Relaxed structures: bilayer Ti5P2Te4

The layers stand free in vacuum.

One layer alone (2 P, 4 Te and 5 Ti atoms), relaxed in r2SCAN+rVV10:
11
Lattice="3.6471 0 0 -1.8235 3.1584 0 0 0 51.84" pbc="T T F"
Te 1.824 1.053 27.627
Ti 0 2.106 29.448
P 0 0 30.745
Ti 1.824 1.053 31.994
Te 0 2.106 33.908
Ti 1.824 1.053 35.688
Te 0 0 37.469
Ti 1.824 1.053 39.383
P 0 2.106 40.632
Ti 0 0 41.928
Te 1.824 1.053 43.749
